Relaxed surfaces of NaBi5Nb4O18 (Cm)

Miller indices refer to the conventional cell with roughly a = 5.5 Å, b = 25.1 Å, c = 5.6 Å, beta = 91.2°. A slab's termination, or an adsorbate's site, needn't be the most stable one. Unless it was free, the lattice is the bulk crystal's, which may come from another functional.

A (150) slab (10 Bi, 2 Na, 8 Nb and 36 O atoms), relaxed in RPBE with the first 28 atoms held:
56
Lattice="5.7719 0 0 0.6039 19.1089 0 0 0 22.7556" pbc="T T F"
O 3.743 4.171 9.761
O 2.527 14.754 9.994
Nb 0.524 1.098 10.12
O 4.276 17.062 10.121
O 5.373 14.477 10.213
O 1.857 7.265 10.326
O 4.717 7.1 10.533
Na 0.919 16.673 10.476
Bi 5.774 5.096 10.564
Bi 5.895 8.932 10.579
O 2.391 0.283 10.84
Nb 0.887 13.179 10.795
O 0.812 2.68 11.135
O 5.216 0.115 11.216
O 2.753 12.387 11.54
O 3.864 9.646 11.574
O 5.578 11.997 11.673
Nb 3.94 18.08 11.993
Bi 2.811 3.303 12.248
O 1.737 5.195 12.246
Bi 2.932 7.089 12.209
O 4.596 4.972 12.391
O 2.527 16.976 12.43
O 1.285 14.407 12.542
Bi 3.494 14.505 12.453
Nb 3.698 11.118 12.741
O 5.373 16.732 12.686
O 0.933 8.14 12.932
O 3.66 3.638 6.81
O 3.63 16.246 7.601
O 3.86 13.294 7.934
Nb 3.513 2.875 8.38
Bi 3.171 7.798 8.503
O 2.046 9.577 8.473
Bi 3.529 18.318 8.503
O 1.894 1.984 8.619
O 4.792 9.139 8.717
Nb 3.935 14.897 8.84
O 4.921 1.614 8.877
Bi 3.243 11.32 9.03
O 1.491 18.441 8.989
O 1.284 12.216 9.234
O 3.629 0.109 13.462
Bi 5.625 1.028 13.607
O 2.159 10.697 13.807
O 4.049 12.88 13.766
Nb 1.069 16.625 13.863
O 1.526 3.081 14.011
O 4.91 10.302 14.123
O 4.501 2.816 14.303
Bi 5.776 4.492 14.273
Nb 0.799 9.415 14.316
Na 0.522 13.182 14.46
O 1.025 18.245 14.749
O 1.072 15.383 15.127
O 1.043 8.648 15.866

A (150) slab (10 Bi, 2 Na, 8 Nb and 36 O atoms), relaxed in RPBE with the first 31 atoms held:
56
Lattice="5.7719 0 0 0.6039 19.1089 0 0 0 22.7556" pbc="T T F"
O 3.66 3.638 5.56
O 3.63 16.246 6.351
O 3.86 13.294 6.684
Nb 3.513 2.875 7.13
O 2.046 9.577 7.223
Bi 3.171 7.798 7.253
Bi 3.529 18.318 7.253
O 1.894 1.984 7.369
O 4.792 9.139 7.467
O 4.921 1.614 7.627
Nb 3.935 14.897 7.59
O 1.491 18.441 7.739
Bi 3.243 11.32 7.78
O 1.284 12.216 7.984
O 3.743 4.171 8.511
O 2.527 14.754 8.744
Nb 0.524 1.098 8.87
O 4.276 17.062 8.871
O 5.373 14.477 8.963
O 1.857 7.265 9.076
Na 0.919 16.673 9.226
Bi 5.774 5.096 9.314
O 4.717 7.1 9.283
Bi 5.895 8.932 9.329
Nb 0.887 13.179 9.545
O 2.391 0.283 9.59
O 0.812 2.68 9.885
O 5.216 0.115 9.966
O 3.864 9.646 10.324
O 2.753 12.387 10.29
O 5.578 11.997 10.423
Nb 4.005 18.213 10.651
Bi 2.961 7.112 10.918
Bi 2.826 3.253 11.126
O 1.785 5.2 11.103
Bi 3.456 14.45 11.087
O 4.716 4.965 11.198
O 1.331 14.343 11.194
O 2.546 17.123 11.439
Nb 3.815 11.202 11.614
O 5.304 16.836 11.572
O 0.976 8.042 11.774
O 3.601 0.358 12.073
Bi 5.611 1.17 12.459
O 4.073 12.906 12.549
O 2.275 10.667 12.631
Nb 1.043 16.875 12.716
O 1.537 3.078 12.848
O 5.039 10.34 12.897
Bi 5.873 4.615 13.046
Nb 0.904 9.385 13.098
O 4.535 2.95 13.174
Na 0.542 13.358 13.247
O 0.879 18.458 13.693
O 1.157 15.513 13.848
O 1.117 8.663 14.67

A (150) slab (10 Bi, 2 Na, 8 Nb and 36 O atoms), relaxed in RPBE with the first 32 atoms held:
56
Lattice="5.7719 0 0 0.6039 19.1089 0 0 0 22.7556" pbc="T T F"
O 1.043 8.648 5.64
O 1.072 15.383 6.378
O 1.025 18.245 6.756
Na 0.522 13.182 7.046
O 4.501 2.816 7.203
Bi 5.776 4.492 7.233
Nb 0.799 9.415 7.189
O 4.91 10.302 7.382
O 1.526 3.081 7.494
Nb 1.069 16.625 7.642
O 2.159 10.697 7.698
O 4.049 12.88 7.74
Bi 5.625 1.028 7.898
O 3.629 0.109 8.043
O 0.933 8.14 8.574
Nb 3.698 11.118 8.765
O 5.373 16.732 8.819
O 1.285 14.407 8.964
O 4.596 4.972 9.114
Bi 3.494 14.505 9.053
O 2.527 16.976 9.075
Bi 2.811 3.303 9.258
O 1.737 5.195 9.259
Bi 2.932 7.089 9.297
Nb 3.94 18.08 9.513
O 5.578 11.997 9.832
O 3.864 9.646 9.932
O 2.753 12.387 9.966
O 5.216 0.115 10.29
O 0.812 2.68 10.371
O 2.391 0.283 10.665
Nb 0.887 13.179 10.711
Bi 5.769 4.916 10.945
Na 0.827 16.61 11.124
O 4.72 7.083 11.175
O 1.926 7.248 11.202
Bi 6.035 8.947 11.204
O 4.265 17.11 11.32
Nb 0.626 0.947 11.539
O 5.322 14.389 11.512
O 2.354 14.708 11.542
O 3.734 4.123 11.647
O 1.263 12.074 12.187
Bi 3.23 11.15 12.403
O 1.544 18.37 12.587
O 4.964 1.56 12.723
Nb 3.797 14.714 12.712
O 1.935 1.908 12.932
O 2.035 9.401 12.886
Bi 3.308 7.613 12.952
O 4.787 9.171 12.961
Bi 3.637 18.203 13.037
Nb 3.552 2.847 13.074
O 3.665 13.156 13.638
O 3.675 16.159 13.894
O 3.713 3.691 14.597

A (150) slab with H added as an adsorbate (10 Bi, 1 H, 2 Na, 8 Nb and 36 O atoms, net moment 1 μB), relaxed in RPBE with the first 32 atoms held:
57
Lattice="5.7719 0 0 0.6039 19.1089 0 0 0 22.7556" pbc="T T F"
O 1.043 8.648 5.64
O 1.072 15.383 6.378
O 1.025 18.245 6.756
Na 0.522 13.182 7.046
O 4.501 2.816 7.203
Bi 5.776 4.492 7.233
Nb 0.799 9.415 7.189
O 4.91 10.302 7.382
O 1.526 3.081 7.494
Nb 1.069 16.625 7.642
O 2.159 10.697 7.698
O 4.049 12.88 7.74
Bi 5.625 1.028 7.898
O 3.629 0.109 8.043
O 0.933 8.14 8.574
Nb 3.698 11.118 8.765
O 5.373 16.732 8.819
O 1.285 14.407 8.964
O 4.596 4.972 9.114
Bi 3.494 14.505 9.053
O 2.527 16.976 9.075
Bi 2.811 3.303 9.258
O 1.737 5.195 9.259
Bi 2.932 7.089 9.297
Nb 3.94 18.08 9.513
O 5.578 11.997 9.832
O 3.864 9.646 9.932
O 2.753 12.387 9.966
O 5.216 0.115 10.29
O 0.812 2.68 10.371
O 2.391 0.283 10.665
Nb 0.887 13.179 10.711
Bi 5.78 4.942 10.924
O 4.685 7.037 11.139
Na 0.834 16.626 11.11
O 1.916 7.335 11.175
Bi 5.65 9.015 11.238
O 4.26 17.112 11.323
Nb 0.612 0.968 11.534
O 5.324 14.447 11.464
O 2.342 14.753 11.566
O 3.708 4.19 11.657
O 1.201 12.144 12.281
O 1.537 18.419 12.599
O 4.965 1.626 12.712
Nb 3.824 14.843 12.661
O 1.944 1.95 12.924
Bi 3.116 7.339 12.958
O 4.331 9.065 12.966
Bi 3.65 18.29 13.004
Nb 3.546 2.904 13.073
O 1.533 8.939 13.439
Bi 2.763 11.345 13.512
O 3.723 13.364 13.731
O 3.703 16.275 13.87
H 0.896 8.773 14.154
O 3.685 3.764 14.596

A (150) slab with H added as an adsorbate (10 Bi, 1 H, 2 Na, 8 Nb and 36 O atoms, net moment 1 μB), relaxed in RPBE with the first 32 atoms held:
57
Lattice="5.7719 0 0 0.6039 19.1089 0 0 0 22.7556" pbc="T T F"
O 1.043 8.648 5.64
O 1.072 15.383 6.378
O 1.025 18.245 6.756
Na 0.522 13.182 7.046
O 4.501 2.816 7.203
Bi 5.776 4.492 7.233
Nb 0.799 9.415 7.189
O 4.91 10.302 7.382
O 1.526 3.081 7.494
Nb 1.069 16.625 7.642
O 2.159 10.697 7.698
O 4.049 12.88 7.74
Bi 5.625 1.028 7.898
O 3.629 0.109 8.043
O 0.933 8.14 8.574
Nb 3.698 11.118 8.765
O 5.373 16.732 8.819
O 1.285 14.407 8.964
O 4.596 4.972 9.114
Bi 3.494 14.505 9.053
O 2.527 16.976 9.075
Bi 2.811 3.303 9.258
O 1.737 5.195 9.259
Bi 2.932 7.089 9.297
Nb 3.94 18.08 9.513
O 5.578 11.997 9.832
O 3.864 9.646 9.932
O 2.753 12.387 9.966
O 5.216 0.115 10.29
O 0.812 2.68 10.371
O 2.391 0.283 10.665
Nb 0.887 13.179 10.711
Bi 5.763 5.225 10.958
Na 0.838 16.51 11.046
O 4.683 7.091 11.118
O 1.858 7.219 11.161
Bi 5.691 9.099 11.345
O 4.312 17.148 11.298
Nb 0.673 1.116 11.396
O 5.296 14.439 11.463
O 2.342 14.748 11.609
O 3.765 4.114 11.697
O 1.148 12.14 12.269
O 5.037 1.496 12.725
Nb 3.837 14.748 12.711
O 1.572 18.194 12.714
O 1.985 1.823 12.883
O 4.279 9.151 12.961
Bi 3.815 18.214 13.021
Nb 3.611 2.802 13.053
Bi 2.89 7.572 13.064
O 1.46 9.121 13.242
Bi 2.576 11.151 13.555
H 1.205 18.344 13.602
O 3.714 13.332 13.785
O 3.882 16.268 13.893
O 3.753 3.569 14.615

A (150) slab with H added as an adsorbate (10 Bi, 1 H, 2 Na, 8 Nb and 36 O atoms, net moment 1 μB), relaxed in RPBE with the first 31 atoms held:
57
Lattice="5.7719 0 0 0.6039 19.1089 0 0 0 22.7556" pbc="T T F"
O 3.66 3.638 5.56
O 3.63 16.246 6.351
O 3.86 13.294 6.684
Nb 3.513 2.875 7.13
O 2.046 9.577 7.223
Bi 3.171 7.798 7.253
Bi 3.529 18.318 7.253
O 1.894 1.984 7.369
O 4.792 9.139 7.467
O 4.921 1.614 7.627
Nb 3.935 14.897 7.59
O 1.491 18.441 7.739
Bi 3.243 11.32 7.78
O 1.284 12.216 7.984
O 3.743 4.171 8.511
O 2.527 14.754 8.744
Nb 0.524 1.098 8.87
O 4.276 17.062 8.871
O 5.373 14.477 8.963
O 1.857 7.265 9.076
Na 0.919 16.673 9.226
Bi 5.774 5.096 9.314
O 4.717 7.1 9.283
Bi 5.895 8.932 9.329
Nb 0.887 13.179 9.545
O 2.391 0.283 9.59
O 0.812 2.68 9.885
O 5.216 0.115 9.966
O 3.864 9.646 10.324
O 2.753 12.387 10.29
O 5.578 11.997 10.423
Nb 4.11 18.307 10.62
Bi 2.971 7.008 10.915
Bi 3.521 14.436 11.039
O 4.66 5.022 11.152
O 1.748 5.168 11.178
O 1.361 14.399 11.234
Bi 2.669 3.157 11.304
O 2.648 16.994 11.402
O 5.391 16.778 11.483
Nb 3.766 11.162 11.624
O 0.941 8.016 11.786
O 3.615 0.275 12.176
O 4.085 12.868 12.529
Nb 1.142 16.589 12.526
O 2.192 10.695 12.63
O 1.212 3.024 12.906
O 4.989 10.303 12.912
Bi 5.709 4.699 13.04
Na 0.661 12.95 13.034
Nb 0.862 9.343 13.097
O 4.188 3.206 13.243
Bi 5.198 1.176 13.436
O 1.058 17.939 13.67
O 1.211 15.091 13.883
O 1.094 8.628 14.672
H 1.228 15.418 14.797

A (150) slab with H added as an adsorbate (10 Bi, 1 H, 2 Na, 8 Nb and 36 O atoms, net moment 1 μB), relaxed in RPBE with the first 31 atoms held:
57
Lattice="5.7719 0 0 0.6039 19.1089 0 0 0 22.7556" pbc="T T F"
O 3.66 3.638 5.56
O 3.63 16.246 6.351
O 3.86 13.294 6.684
Nb 3.513 2.875 7.13
O 2.046 9.577 7.223
Bi 3.171 7.798 7.253
Bi 3.529 18.318 7.253
O 1.894 1.984 7.369
O 4.792 9.139 7.467
O 4.921 1.614 7.627
Nb 3.935 14.897 7.59
O 1.491 18.441 7.739
Bi 3.243 11.32 7.78
O 1.284 12.216 7.984
O 3.743 4.171 8.511
O 2.527 14.754 8.744
Nb 0.524 1.098 8.87
O 4.276 17.062 8.871
O 5.373 14.477 8.963
O 1.857 7.265 9.076
Na 0.919 16.673 9.226
Bi 5.774 5.096 9.314
O 4.717 7.1 9.283
Bi 5.895 8.932 9.329
Nb 0.887 13.179 9.545
O 2.391 0.283 9.59
O 0.812 2.68 9.885
O 5.216 0.115 9.966
O 3.864 9.646 10.324
O 2.753 12.387 10.29
O 5.578 11.997 10.423
Nb 4.095 18.272 10.629
Bi 2.994 7.155 10.892
O 1.742 5.233 11.123
Bi 3.462 14.528 11.068
O 4.701 4.988 11.183
O 1.336 14.359 11.159
Bi 2.537 3.2 11.253
O 2.629 17.041 11.378
O 5.347 16.837 11.547
Nb 3.807 11.251 11.61
O 0.959 8.045 11.78
O 3.567 0.309 12.176
O 4.082 12.93 12.536
O 2.274 10.687 12.638
Nb 1.131 16.821 12.63
O 1.151 3.192 12.909
O 5.043 10.359 12.895
Bi 5.868 5.007 12.984
Nb 0.898 9.405 13.093
Na 0.583 13.312 13.192
Bi 5.015 1.057 13.593
O 4.148 3.676 13.598
O 1.288 15.44 13.742
O 1.005 18.333 13.711
H 3.605 3.955 14.353
O 1.087 8.666 14.666

A (150) slab (10 Bi, 2 Na, 8 Nb and 36 O atoms), relaxed in RPBE with the first 32 atoms held:
56
Lattice="5.7719 0 0 0.6039 19.1089 0 0 0 22.7556" pbc="T T F"
O 1.043 8.648 5.64
O 1.072 15.383 6.378
O 1.025 18.245 6.756
Na 0.522 13.182 7.046
O 4.501 2.816 7.203
Bi 5.776 4.492 7.233
Nb 0.799 9.415 7.189
O 4.91 10.302 7.382
O 1.526 3.081 7.494
Nb 1.069 16.625 7.642
O 2.159 10.697 7.698
O 4.049 12.88 7.74
Bi 5.625 1.028 7.898
O 3.629 0.109 8.043
O 0.933 8.14 8.574
Nb 3.698 11.118 8.765
O 5.373 16.732 8.819
O 1.285 14.407 8.964
O 4.596 4.972 9.114
Bi 3.494 14.505 9.053
O 2.527 16.976 9.075
Bi 2.811 3.303 9.258
O 1.737 5.195 9.259
Bi 2.932 7.089 9.297
Nb 3.94 18.08 9.513
O 5.578 11.997 9.832
O 3.864 9.646 9.932
O 2.753 12.387 9.966
O 5.216 0.115 10.29
O 0.812 2.68 10.371
O 2.391 0.283 10.665
Nb 0.887 13.179 10.711
Bi 5.785 4.87 10.933
O 1.875 7.322 11.145
Na 0.823 16.567 11.116
Bi 5.682 9.122 11.314
O 4.277 17.121 11.312
O 4.673 7.2 11.411
O 5.32 14.383 11.513
Nb 0.64 0.897 11.555
O 2.321 14.679 11.593
O 3.755 4.086 11.652
O 1.24 12.004 12.211
O 1.556 18.328 12.587
O 4.964 1.506 12.739
Nb 3.795 14.615 12.716
O 1.928 1.889 12.933
O 3.998 9.586 12.854
Bi 2.98 7.612 12.952
Nb 3.561 2.803 13.074
Bi 3.655 18.131 13.061
O 1.328 9.096 13.276
Bi 2.428 10.982 13.66
O 3.7 13.091 13.676
O 3.719 16.089 13.886
O 3.719 3.631 14.608

A (150) slab (10 Bi, 2 Na, 8 Nb and 36 O atoms), relaxed in RPBE with the first 31 atoms held:
56
Lattice="5.7719 0 0 0.6039 19.1089 0 0 0 22.7556" pbc="T T F"
O 3.66 3.638 5.56
O 3.63 16.246 6.351
O 3.86 13.294 6.684
Nb 3.513 2.875 7.13
O 2.046 9.577 7.223
Bi 3.171 7.798 7.253
Bi 3.529 18.318 7.253
O 1.894 1.984 7.369
O 4.792 9.139 7.467
O 4.921 1.614 7.627
Nb 3.935 14.897 7.59
O 1.491 18.441 7.739
Bi 3.243 11.32 7.78
O 1.284 12.216 7.984
O 3.743 4.171 8.511
O 2.527 14.754 8.744
Nb 0.524 1.098 8.87
O 4.276 17.062 8.871
O 5.373 14.477 8.963
O 1.857 7.265 9.076
Na 0.919 16.673 9.226
Bi 5.774 5.096 9.314
O 4.717 7.1 9.283
Bi 5.895 8.932 9.329
Nb 0.887 13.179 9.545
O 2.391 0.283 9.59
O 0.812 2.68 9.885
O 5.216 0.115 9.966
O 3.864 9.646 10.324
O 2.753 12.387 10.29
O 5.578 11.997 10.423
Nb 4.133 18.304 10.611
Bi 2.934 7.041 10.923
O 4.604 4.964 11.122
Bi 3.456 14.468 11.082
O 1.335 14.355 11.184
Bi 2.568 3.102 11.34
O 1.669 5.116 11.302
O 2.694 17.134 11.414
Nb 3.823 11.208 11.611
O 5.405 16.932 11.555
O 0.982 8.042 11.776
O 3.684 0.488 12.129
O 4.085 12.92 12.547
O 2.288 10.667 12.633
Nb 1.178 17.04 12.637
O 0.793 2.742 12.818
O 5.043 10.334 12.892
Bi 5.595 4.679 13.001
Nb 0.912 9.394 13.094
O 3.897 3.382 13.322
Na 0.52 13.551 13.254
O 1.12 18.664 13.552
Bi 4.932 1.31 13.662
O 1.278 15.699 13.806
O 1.118 8.676 14.673
